Relaxed structures from a DFT study of interstitial N in In2O3 (Ia-3)

They can include metastable forms, forms that only their symmetry keeps from distorting, and reference structures, such as a clean host or a free molecule. Many lattices were held, and may come from another functional. Learned potentials proposed many of the starting structures, and made any amorphous part.

A supercell with the defect (32 In, 1 N and 48 O atoms, charge +1, net moment 2 μB), relaxed in r2SCAN:
81
Lattice="0 10.157 0 0 0 -10.157 -10.157 0 0" pbc="T T T"
In -7.605 2.899 -10.152
In -0.001 0.145 -10.015
In -7.341 7.832 -9.89
O -6.505 1.347 -9.186
O -3.635 3.741 -9.186
O -1.394 8.845 -9.189
O -8.687 6.389 -9.122
O -1.007 1.483 -8.774
O -9.191 3.642 -8.83
O -1.324 6.069 -8.768
O -4.102 6.515 -8.819
O -8.745 9.169 -8.797
O -3.732 0.98 -8.734
O -6.402 4.111 -8.728
O -5.919 8.801 -8.725
In -5.069 2.547 -7.958
In -10.142 7.62 -7.961
In -7.254 0.026 -7.597
In -2.208 0.008 -7.602
In -7.952 5.048 -7.598
In -2.874 5.09 -7.632
In -10.152 2.551 -7.261
In -5.05 7.599 -7.225
O -8.818 0.954 -6.509
O -1.346 4.103 -6.531
O -6.423 6.049 -6.498
O -3.739 9.2 -6.494
O -6.037 1.434 -6.41
O -4.107 3.661 -6.423
O -9.198 6.508 -6.405
O -0.958 8.734 -6.422
O -8.724 3.718 -6.057
O -1.416 1.338 -6.037
O -3.664 6.41 -6.05
O -6.516 8.822 -6.024
In -10.154 0.005 -5.075
In -5.068 0.006 -5.076
In -7.603 2.202 -5.087
In -2.548 2.878 -5.092
In -0.008 5.029 -5.12
In -5.086 5.072 -5.078
In -7.62 7.268 -5.075
In -2.579 7.973 -5.107
O -1.522 6.338 -4.22
O -3.641 1.335 -4.107
O -6.51 3.742 -4.113
O -8.746 8.798 -4.033
O -6.387 0.983 -3.657
O -9.169 1.428 -3.74
O -0.974 3.635 -3.75
O -3.747 4.106 -3.663
O -8.838 5.995 -3.705
O -6.067 6.502 -3.721
O -4.128 8.733 -3.728
O -1.372 9.173 -3.692
In -0.134 7.488 -3.132
In -5.064 2.556 -2.89
In -7.899 0.068 -2.564
In -2.877 0.001 -2.532
In -2.217 5.046 -2.541
In -7.277 5.081 -2.537
In -0.005 2.542 -2.201
In -5.083 7.616 -2.191
O -1.331 0.971 -1.403
O -4.105 1.436 -1.351
O -8.811 4.11 -1.428
O -3.728 6.05 -1.433
O -0.995 6.504 -1.424
N -9.505 8.848 -1.431
O -6.045 3.644 -1.346
O -8.904 7.765 -1.256
O -6.502 9.168 -1.35
O -8.722 1.325 -0.965
O -1.414 3.741 -0.968
O -3.676 8.827 -0.966
O -6.436 6.383 -0.938
In -5.073 0.043 -0.014
In -2.55 2.212 -0.012
In -5.033 5.047 -0.009
In -10.143 5.098 -0.021
In -2.531 7.291 -0.019

A supercell with the defect (32 In, 1 N and 48 O atoms, charge +1, net moment 2 μB), relaxed in HSE06:
81
Lattice="0 10.157 0 0 0 -10.157 -10.157 0 0" pbc="T T T"
In -7.603 2.895 -10.15
In -0.004 0.154 -10.009
In -7.341 7.833 -9.893
O -6.503 1.345 -9.177
O -3.636 3.743 -9.179
O -1.393 8.848 -9.18
O -8.682 6.389 -9.123
O -1.012 1.486 -8.772
O -9.182 3.642 -8.831
O -1.32 6.074 -8.777
O -4.092 6.514 -8.818
O -8.746 9.168 -8.799
O -3.732 0.987 -8.732
O -6.399 4.103 -8.726
O -5.925 8.796 -8.724
In -5.068 2.546 -7.952
In -10.141 7.62 -7.962
In -7.256 0.025 -7.594
In -2.211 0.007 -7.6
In -7.948 5.05 -7.601
In -2.871 5.091 -7.633
In -10.151 2.552 -7.263
In -5.05 7.598 -7.225
O -8.819 0.96 -6.507
O -1.345 4.097 -6.534
O -6.421 6.052 -6.494
O -3.741 9.195 -6.489
O -6.042 1.432 -6.407
O -4.1 3.661 -6.42
O -9.193 6.508 -6.409
O -0.963 8.735 -6.423
O -8.724 3.72 -6.066
O -3.668 6.409 -6.055
O -1.416 1.337 -6.041
O -6.516 8.821 -6.026
In -10.156 0.004 -5.076
In -5.069 0.005 -5.072
In -7.603 2.206 -5.088
In -2.549 2.874 -5.09
In -0.009 5.027 -5.126
In -5.087 5.07 -5.077
In -7.621 7.268 -5.075
In -2.581 7.972 -5.109
O -1.518 6.337 -4.227
O -3.641 1.333 -4.098
O -6.509 3.74 -4.105
O -8.752 8.797 -4.029
O -0.981 3.634 -3.752
O -6.385 0.99 -3.657
O -9.164 1.428 -3.742
O -3.749 4.099 -3.663
O -8.839 5.994 -3.713
O -6.073 6.498 -3.718
O -4.125 8.733 -3.727
O -1.373 9.163 -3.696
In -0.136 7.48 -3.141
In -5.064 2.555 -2.885
In -7.894 0.075 -2.569
In -2.874 0 -2.53
In -2.219 5.046 -2.543
In -7.279 5.078 -2.536
In -0.006 2.542 -2.204
In -5.083 7.615 -2.191
O -1.333 0.98 -1.399
O -8.812 4.105 -1.427
O -3.726 6.055 -1.431
O -0.997 6.501 -1.432
N -9.51 8.851 -1.426
O -4.102 1.434 -1.346
O -6.051 3.645 -1.343
O -8.913 7.783 -1.259
O -6.506 9.166 -1.347
O -8.724 1.323 -0.97
O -1.414 3.743 -0.976
O -3.679 8.827 -0.971
O -6.429 6.386 -0.94
In -5.072 0.042 -0.009
In -2.552 2.217 -0.011
In -5.032 5.048 -0.006
In -10.142 5.095 -0.023
In -2.528 7.293 -0.022

A supercell with the defect (32 In, 1 N and 48 O atoms, charge +1, net moment 2 μB), relaxed in PBEsol:
81
Lattice="0 10.157 0 0 0 -10.157 -10.157 0 0" pbc="T T T"
In -7.604 2.898 -10.149
In 0 0.132 -10.028
In -7.332 7.835 -9.882
O -6.502 1.347 -9.182
O -3.633 3.74 -9.182
O -1.391 8.84 -9.188
O -8.683 6.387 -9.117
O -1.002 1.475 -8.781
O -9.187 3.644 -8.829
O -1.322 6.071 -8.773
O -4.098 6.514 -8.819
O -8.743 9.167 -8.793
O -3.729 0.984 -8.738
O -6.4 4.108 -8.728
O -5.911 8.808 -8.722
In -5.067 2.546 -7.957
In -10.138 7.619 -7.962
In -7.255 0.027 -7.594
In -2.206 0.007 -7.606
In -7.95 5.046 -7.596
In -2.872 5.092 -7.633
In -10.152 2.55 -7.264
In -5.05 7.598 -7.223
O -8.817 0.96 -6.505
O -1.346 4.1 -6.532
O -6.423 6.049 -6.493
O -3.741 9.201 -6.494
O -6.039 1.433 -6.408
O -4.104 3.665 -6.424
O -9.196 6.503 -6.405
O -0.96 8.737 -6.427
O -8.726 3.718 -6.057
O -3.665 6.409 -6.051
O -1.416 1.34 -6.044
O -6.514 8.819 -6.026
In -10.156 0.008 -5.08
In -5.072 0.006 -5.073
In -7.605 2.201 -5.084
In -2.55 2.878 -5.093
In -0.009 5.03 -5.118
In -5.087 5.071 -5.077
In -7.622 7.266 -5.075
In -2.581 7.977 -5.111
O -1.523 6.339 -4.224
O -3.647 1.337 -4.105
O -6.51 3.74 -4.107
O -8.752 8.797 -4.044
O -6.393 0.982 -3.654
O -9.17 1.425 -3.74
O -0.978 3.636 -3.75
O -3.747 4.104 -3.666
O -8.84 6.001 -3.7
O -6.07 6.498 -3.72
O -4.128 8.735 -3.728
O -1.378 9.178 -3.703
In -0.14 7.497 -3.133
In -5.067 2.556 -2.89
In -7.907 0.06 -2.563
In -2.88 0.003 -2.534
In -2.215 5.046 -2.543
In -7.278 5.081 -2.534
In -0.005 2.542 -2.201
In -5.084 7.616 -2.19
N -9.5 8.851 -1.457
O -1.333 0.974 -1.406
O -4.103 1.437 -1.352
O -8.81 4.106 -1.424
O -3.726 6.053 -1.432
O -0.993 6.5 -1.427
O -6.048 3.647 -1.345
O -6.504 9.16 -1.346
O -8.929 7.763 -1.202
O -8.723 1.327 -0.967
O -1.41 3.742 -0.972
O -3.676 8.827 -0.97
O -6.434 6.384 -0.939
In -5.072 0.046 -0.018
In -2.546 2.212 -0.013
In -5.031 5.046 -0.008
In -10.14 5.098 -0.021
In -2.529 7.289 -0.021

A supercell with the defect (32 In, 1 N and 48 O atoms, charge +1, net moment 2 μB), relaxed in RPBE:
81
Lattice="0 10.157 0 0 0 -10.157 -10.157 0 0" pbc="T T T"
In -7.606 2.903 -10.151
In -10.146 0.132 -10.022
In -7.321 7.833 -9.869
O -6.515 1.347 -9.186
O -3.62 3.747 -9.186
O -1.398 8.847 -9.193
O -8.677 6.382 -9.121
O -0.999 1.486 -8.784
O -9.194 3.634 -8.835
O -1.319 6.069 -8.762
O -4.106 6.527 -8.826
O -8.741 9.165 -8.784
O -3.734 0.982 -8.73
O -6.393 4.115 -8.719
O -5.894 8.815 -8.721
In -5.066 2.548 -7.958
In -10.139 7.62 -7.963
In -7.251 0.03 -7.593
In -2.206 0.007 -7.608
In -7.953 5.042 -7.594
In -2.874 5.096 -7.633
In -10.151 2.549 -7.261
In -5.05 7.598 -7.219
O -8.824 0.952 -6.518
O -1.342 4.104 -6.544
O -6.42 6.047 -6.505
O -3.745 9.207 -6.504
O -6.032 1.446 -6.401
O -4.11 3.658 -6.418
O -9.203 6.512 -6.4
O -0.956 8.725 -6.42
O -8.716 3.72 -6.051
O -1.426 1.334 -6.039
O -3.656 6.405 -6.047
O -6.527 8.826 -6.019
In -10.154 0.006 -5.079
In -5.07 0.006 -5.073
In -7.604 2.196 -5.081
In -2.551 2.88 -5.095
In -0.011 5.028 -5.118
In -5.09 5.073 -5.076
In -7.625 7.265 -5.075
In -2.582 7.98 -5.111
O -1.54 6.329 -4.231
O -3.635 1.332 -4.109
O -6.524 3.747 -4.111
O -8.743 8.801 -4.045
O -0.975 3.623 -3.755
O -9.173 1.433 -3.744
O -3.754 4.109 -3.657
O -8.847 5.992 -3.692
O -6.067 6.512 -3.725
O -4.131 8.725 -3.732
O -1.373 9.184 -3.692
O -6.385 0.974 -3.641
In -0.146 7.495 -3.139
In -5.068 2.557 -2.895
In -7.908 0.053 -2.561
In -2.878 0.005 -2.532
In -2.216 5.044 -2.542
In -7.278 5.084 -2.533
In -0.005 2.539 -2.2
In -5.086 7.621 -2.188
O -1.321 0.963 -1.412
O -8.818 4.109 -1.436
O -3.733 6.053 -1.445
O -0.997 6.511 -1.422
N -9.504 8.825 -1.444
O -4.103 1.453 -1.35
O -6.045 3.635 -1.341
O -6.5 9.161 -1.348
O -8.903 7.736 -1.229
O -8.708 1.317 -0.964
O -1.419 3.746 -0.967
O -3.667 8.838 -0.965
O -6.443 6.376 -0.935
In -5.075 0.056 -0.024
In -2.543 2.209 -0.012
In -5.027 5.043 -0.012
In -10.142 5.101 -0.023
In -2.531 7.293 -0.021
